Relaxed structures from a DFT study of one Cu atom on free-standing monolayer h-BN with a four-atom hole (one N and its three neighbours) whose 6 rim atoms each carry one H

They can include metastable forms and reference structures, such as a clean host or a free molecule. Learned potentials proposed many of the starting structures, and made any amorphous part.

A slab (B33CuH6N35, net moment 1 μB), relaxed in r2SCAN+rVV10:
75
Lattice="14.9964 0 0 -7.4982 12.9873 0 0 0 14" pbc="T T F"
H 1.282 1.336 5.775
H 13.705 1.274 5.964
N -1.283 2.267 6.133
N 1.246 2.264 6.17
B -0.03 2.95 6.243
B 2.526 2.901 6.474
N 0 4.358 6.51
N 3.751 2.147 6.613
B 12.488 2.886 6.561
N 2.513 4.33 6.624
B 1.26 5.056 6.624
B 3.773 0.696 6.72
B 6.269 0.703 6.728
B 5.008 2.869 6.72
N -2.497 4.325 6.692
B -1.253 5.056 6.656
H 7.973 11.275 6.747
N -2.473 12.965 6.695
B 8.765 0.702 6.846
N 6.26 2.147 6.76
N 11.279 2.136 6.835
B 7.512 2.868 6.836
N 5.009 4.312 6.792
B 3.764 5.041 6.773
B 11.254 5.036 6.839
N -1.241 6.485 6.773
N 1.261 6.485 6.755
B 0.01 7.203 6.783
N 0.014 8.641 6.824
B -1.234 9.359 6.82
N -3.703 10.778 6.817
N -1.225 10.801 6.786
B -2.47 11.519 6.766
B 0.019 11.526 6.801
N 0.019 12.969 6.772
N 8.764 2.146 6.857
B 10.019 2.862 6.854
N 7.508 4.31 6.896
N 10.009 4.309 6.865
B 6.259 5.033 6.907
B 8.758 5.032 6.928
N -3.739 6.474 6.912
N 3.76 6.477 6.879
B -2.49 7.196 6.855
B 2.511 7.2 6.857
N -2.481 8.632 6.858
N 2.506 8.636 6.933
B -3.729 9.344 6.89
B 1.261 9.362 6.876
N -6.168 10.766 6.887
N 1.262 10.803 6.874
B -4.943 11.489 6.854
N -4.916 12.91 6.862
N 6.257 6.473 7.026
N 8.755 6.475 7.012
B 5.006 7.194 7.014
B 10.009 7.192 6.993
N -4.983 8.63 7.005
B 2.504 11.524 6.991
N 2.51 12.968 6.954
B 11.255 0.703 7.086
B 7.505 7.202 7.095
B 3.747 9.352 7.087
B 8.759 9.351 7.053
H 1.745 0.371 7.218
N 4.996 8.628 7.151
N 7.501 8.647 7.228
N 3.733 10.792 7.15
B 6.231 9.341 7.393
B 4.94 11.501 7.492
N 4.915 12.936 7.482
H 13.24 0.45 7.781
N 6.116 10.727 7.765
Cu 0.695 1.945 8.225
H 6.912 11.192 8.17

A slab (B33CuH6N35, net moment 1 μB), relaxed in r2SCAN+rVV10:
75
Lattice="14.9964 0 0 -7.4982 12.9873 0 0 0 14" pbc="T T F"
H 1.219 1.444 5.243
N 1.22 2.334 5.711
H 13.675 1.291 5.761
N -1.297 2.27 5.997
B -0.043 2.964 5.994
B 2.476 2.926 6.102
N 3.711 2.167 6.261
N -0.032 4.36 6.34
B 4.968 2.887 6.414
B 12.466 2.892 6.402
N 2.474 4.346 6.357
B 1.221 5.067 6.415
H 7.909 11.272 6.433
N 4.976 0 6.509
B 3.739 0.738 6.468
B 6.228 0.721 6.519
N 6.219 2.164 6.501
N 4.971 4.329 6.495
N 12.468 4.331 6.532
B -1.282 5.059 6.5
B 3.722 5.054 6.506
H 1.646 0.471 6.643
N 11.244 2.146 6.649
N 8.725 2.16 6.638
B 7.473 2.883 6.59
B 9.984 2.874 6.648
N 7.47 4.325 6.634
B 6.22 5.047 6.632
N -1.28 6.494 6.616
N 1.22 6.498 6.568
N 3.718 6.49 6.642
B -0.031 7.215 6.618
N -6.221 10.778 6.561
N -3.758 10.805 6.647
N -1.276 10.82 6.634
B -5.006 11.505 6.631
B -2.519 11.541 6.606
B -0.028 11.542 6.637
N -0.026 12.985 6.586
B 8.722 0.716 6.65
N 9.973 4.32 6.652
B 8.72 5.044 6.687
B 11.22 5.045 6.652
N 11.219 6.486 6.72
B -2.529 7.208 6.684
B 2.468 7.212 6.651
N -2.526 8.649 6.689
N 2.462 8.65 6.74
N -0.032 8.656 6.664
B -3.774 9.363 6.702
B -1.28 9.376 6.665
B 1.216 9.375 6.705
N 1.214 10.818 6.705
N -4.977 12.955 6.683
N 6.217 6.487 6.761
N 8.715 6.488 6.764
B 4.964 7.206 6.767
B 7.464 7.214 6.834
B 9.969 7.204 6.769
N 9.97 8.646 6.773
B 8.714 9.362 6.775
B 2.458 11.537 6.809
N 2.466 12.981 6.769
B 11.212 0.714 6.895
N 4.954 8.64 6.915
B 3.704 9.364 6.879
N 7.459 8.661 6.956
N 3.69 10.803 6.953
B 6.191 9.352 7.14
B 4.902 11.51 7.28
N 4.873 12.944 7.284
H 13.202 0.462 7.55
N 6.086 10.737 7.519
H 6.889 11.191 7.926
Cu -4.935 12.96 8.757

A slab (B33CuH6N35, net moment 1 μB), relaxed in r2SCAN+rVV10:
75
Lattice="14.9964 0 0 -7.4982 12.9873 0 0 0 14" pbc="T T F"
H 1.264 1.315 5.654
N 1.257 2.293 5.893
H 13.708 1.234 6.12
B 0.017 2.933 6.2
B 2.512 2.905 6.257
N -1.237 2.21 6.384
N 2.506 4.338 6.428
N -0.002 4.351 6.422
N 3.735 2.153 6.466
B 1.256 5.061 6.461
B 6.247 0.708 6.633
N 6.245 2.153 6.648
B 4.992 2.874 6.574
N 4.999 4.319 6.623
B -1.255 5.047 6.598
B 3.752 5.046 6.588
N 1.247 6.491 6.576
B -0.006 7.205 6.634
N -2.498 12.973 6.633
B 3.75 0.714 6.666
B 7.496 2.871 6.743
B 12.486 2.874 6.678
N 12.496 4.313 6.698
N -1.256 6.482 6.665
N 3.747 6.482 6.698
B 2.497 7.203 6.674
N -0.008 8.643 6.672
B -1.257 9.364 6.708
B 1.24 9.362 6.717
N -1.25 10.806 6.688
N 1.238 10.804 6.737
B -2.495 11.529 6.716
B -0.005 11.528 6.687
N -0.002 12.972 6.671
B 8.743 0.703 6.77
N 8.749 2.147 6.796
B 10.004 2.861 6.843
N 7.496 4.313 6.797
N 9.999 4.307 6.838
B 6.246 5.037 6.773
B 11.244 5.034 6.811
N 11.245 6.474 6.85
B -2.505 7.198 6.77
N -2.503 8.637 6.773
N 2.487 8.638 6.76
N -3.729 10.796 6.818
N 11.266 2.131 6.892
B 8.745 5.034 6.863
N 6.243 6.477 6.903
N 8.741 6.478 6.948
B 4.99 7.195 6.87
B 9.994 7.196 6.94
B -3.751 9.357 6.856
H 7.95 11.293 6.865
B -4.967 11.518 6.912
B 2.478 11.519 6.891
N -4.936 12.946 6.919
N 2.483 12.964 6.894
B 7.488 7.204 7.02
N 4.975 8.626 7.033
N 9.995 8.636 6.979
B 3.725 9.347 6.954
N -6.187 10.785 6.976
B 11.22 0.688 7.109
B 8.741 9.36 7.066
N 3.703 10.782 7.057
H 1.73 0.449 7.212
N 7.48 8.647 7.194
B 6.201 9.329 7.345
B 4.891 11.473 7.482
N 4.854 12.904 7.535
N 6.062 10.697 7.771
H 13.156 0.4 7.932
H 6.835 11.149 8.232
Cu -0.47 2.049 8.346

A slab (B33CuH6N35, net moment 1 μB), relaxed in r2SCAN+rVV10:
75
Lattice="14.9964 0 0 -7.4982 12.9873 0 0 0 14" pbc="T T F"
H 13.156 0.413 5.307
N 4.841 12.922 5.648
H 7.011 11.266 5.717
N 6.154 10.779 5.921
B 4.926 11.519 5.917
B 11.201 0.725 6.022
N 11.237 2.173 6.175
N 3.707 10.822 6.241
N 9.965 0.013 6.263
B 9.991 2.9 6.313
B 12.483 2.909 6.299
N -2.513 4.358 6.306
B 11.236 5.074 6.349
B 6.231 9.401 6.308
B 2.472 11.556 6.318
B 8.733 0.74 6.415
H 1.232 1.248 6.417
N 8.735 2.185 6.406
N -1.252 2.256 6.447
N 9.986 4.348 6.372
N -0.005 4.38 6.441
B -1.262 5.08 6.396
N -3.76 6.518 6.418
N -1.261 6.521 6.445
N 4.984 8.675 6.431
B 3.73 9.392 6.396
N 1.244 2.255 6.484
B -0.009 2.945 6.456
B 7.492 2.908 6.539
N 7.489 4.35 6.533
B 1.246 5.079 6.545
B 8.739 5.073 6.469
N 1.244 6.519 6.539
N 6.242 6.519 6.548
N 8.737 6.521 6.51
B -2.509 7.236 6.465
B -0.009 7.235 6.503
B 4.989 7.239 6.546
B 9.99 7.237 6.505
B 7.489 7.253 6.534
N -0.01 8.677 6.529
N 2.485 8.675 6.503
N 7.491 8.708 6.541
B 1.238 9.397 6.503
N 1.231 10.839 6.469
N 7.488 0.02 6.558
B 6.241 5.073 6.588
N 3.742 6.515 6.608
B 2.491 7.236 6.56
N -5.001 8.676 6.635
N -2.505 8.676 6.558
B -1.256 9.396 6.578
N -1.252 10.84 6.649
B -0.006 11.564 6.56
B 6.252 0.743 6.693
H 13.76 1.291 6.747
N 6.242 2.184 6.679
B 2.493 2.906 6.705
N 4.991 4.343 6.673
N 2.495 4.351 6.668
B 3.742 5.073 6.667
B -3.748 9.387 6.679
B 4.99 2.9 6.752
B 8.747 9.393 6.773
B -2.484 11.555 6.81
N 5.01 0.018 6.874
N 3.735 2.162 6.904
N -3.725 10.822 6.867
B 3.791 0.737 7.125
N -6.16 10.78 7.173
B -4.934 11.493 7.237
H 8.004 11.267 7.489
N -4.866 12.924 7.671
Cu 0.782 0.557 8.436
H -4.731 12.924 8.693

A slab (B33CuH6N35, net moment 1 μB), relaxed in r2SCAN+rVV10:
75
Lattice="14.9964 0 0 -7.4982 12.9873 0 0 0 14" pbc="T T F"
H 1.256 1.42 5.836
Cu 6.137 11.418 5.782
H 13.72 1.304 6.233
N 1.26 2.337 6.252
N -1.255 2.269 6.539
B 0.001 2.965 6.532
B 2.518 2.926 6.63
N 3.753 2.171 6.793
H 8.045 11.286 6.756
B 5.007 2.889 6.933
B 12.511 2.893 6.942
N 0.013 4.362 6.886
N 2.518 4.35 6.883
N 5.025 0.002 7.018
B 3.773 0.728 6.959
B 6.268 0.726 7.039
N 6.261 2.17 7.019
N 5.014 4.335 7.007
B -1.236 5.06 7.049
B 1.266 5.069 6.953
B 3.765 5.058 7.022
N 7.514 0.003 7.126
B 7.512 2.889 7.105
N -2.483 4.333 7.081
N 7.513 4.332 7.137
B 6.263 5.053 7.126
N 1.266 6.501 7.114
N -6.147 10.788 7.12
B -4.93 11.524 7.142
B -2.465 11.547 7.136
N -4.918 12.945 7.106
H 1.71 0.443 7.239
B 8.758 0.725 7.196
N 8.765 2.168 7.168
N 11.281 2.155 7.192
B 10.023 2.882 7.177
N 10.016 4.327 7.177
B 11.266 5.048 7.19
B 8.764 5.05 7.195
N -1.233 6.495 7.172
N 3.763 6.496 7.161
N 6.262 6.496 7.238
B -2.48 7.21 7.24
B 0.015 7.217 7.172
B 2.512 7.216 7.187
N 0.016 8.658 7.225
B -1.231 9.379 7.222
N -3.694 10.806 7.198
N -1.225 10.822 7.181
B 0.015 11.548 7.186
N 9.996 0.003 7.343
N -3.73 6.488 7.265
N 8.762 6.495 7.268
B 5.008 7.21 7.26
B 7.512 7.218 7.304
B 10.018 7.209 7.301
N -4.973 8.649 7.324
N -2.474 8.65 7.253
N 2.507 8.655 7.29
B -3.719 9.369 7.258
B 1.259 9.38 7.264
B 8.776 9.373 7.284
N 1.255 10.823 7.272
N 4.999 8.649 7.405
N 7.509 8.669 7.398
B 3.744 9.371 7.411
B 2.487 11.548 7.382
B 11.237 0.733 7.466
B 6.245 9.353 7.54
N 3.719 10.812 7.522
N 6.16 10.782 7.836
B 4.925 11.543 7.777
N 4.891 12.969 7.886
H 13.247 0.486 8.046
H 6.987 11.218 8.218

A slab (B33CuH6N35, net moment 1 μB), relaxed in r2SCAN+rVV10:
75
Lattice="14.9964 0 0 -7.4982 12.9873 0 0 0 14" pbc="T T F"
Cu 5.505 12.346 5.645
H 1.262 1.46 5.769
H 13.736 1.366 6.062
N 1.268 2.362 6.217
N -1.247 2.308 6.451
B 0.011 2.992 6.498
B 2.522 2.931 6.635
N 3.753 2.166 6.792
H 7.977 11.251 6.807
B 3.765 0.719 6.933
B 12.516 2.906 6.871
N 2.519 4.347 6.933
N 0.015 4.37 6.909
B 6.266 0.715 7.041
N 6.262 2.16 7.03
B 5.006 2.881 6.958
B 1.269 5.069 7.007
N -4.932 12.936 7.04
N -2.479 12.982 7.011
N 11.289 2.146 7.089
N 8.771 2.155 7.138
B 7.514 2.878 7.113
B 10.026 2.874 7.134
N -2.484 4.336 7.077
N 5.014 4.324 7.066
B 3.765 5.049 7.094
B -1.236 5.063 7.074
N -6.179 10.774 7.097
B -4.958 11.514 7.1
B -2.477 11.539 7.133
N 0.018 12.981 7.125
H 1.696 0.441 7.154
B 8.764 0.713 7.163
N 7.514 4.32 7.177
N 10.017 4.318 7.18
B 6.262 5.041 7.198
B 8.763 5.042 7.233
B 11.264 5.046 7.203
N -1.236 6.495 7.224
N 1.264 6.496 7.193
B 0.014 7.213 7.239
N -3.713 10.801 7.181
N -1.23 10.818 7.203
B 0.015 11.538 7.201
B 11.256 0.718 7.303
N -3.734 6.484 7.302
N 3.761 6.483 7.259
N 6.261 6.48 7.348
N 8.759 6.484 7.332
B -2.485 7.209 7.282
B 2.512 7.205 7.28
B 10.012 7.204 7.348
N -2.482 8.648 7.288
N 0.012 8.654 7.286
B -3.731 9.365 7.274
B -1.236 9.375 7.261
B 1.259 9.371 7.323
B 8.758 9.365 7.335
N 1.26 10.815 7.297
N 2.516 12.977 7.275
B 5.008 7.196 7.377
B 7.508 7.209 7.406
N -4.983 8.645 7.358
N 2.504 8.643 7.378
B 2.503 11.532 7.37
N 4.996 8.629 7.541
N 7.503 8.656 7.525
B 3.746 9.35 7.502
N 3.731 10.794 7.547
N 4.967 12.933 7.605
B 6.239 9.339 7.728
B 4.966 11.485 7.784
H 13.282 0.478 7.876
N 6.137 10.729 8.101
H 6.985 11.21 8.355
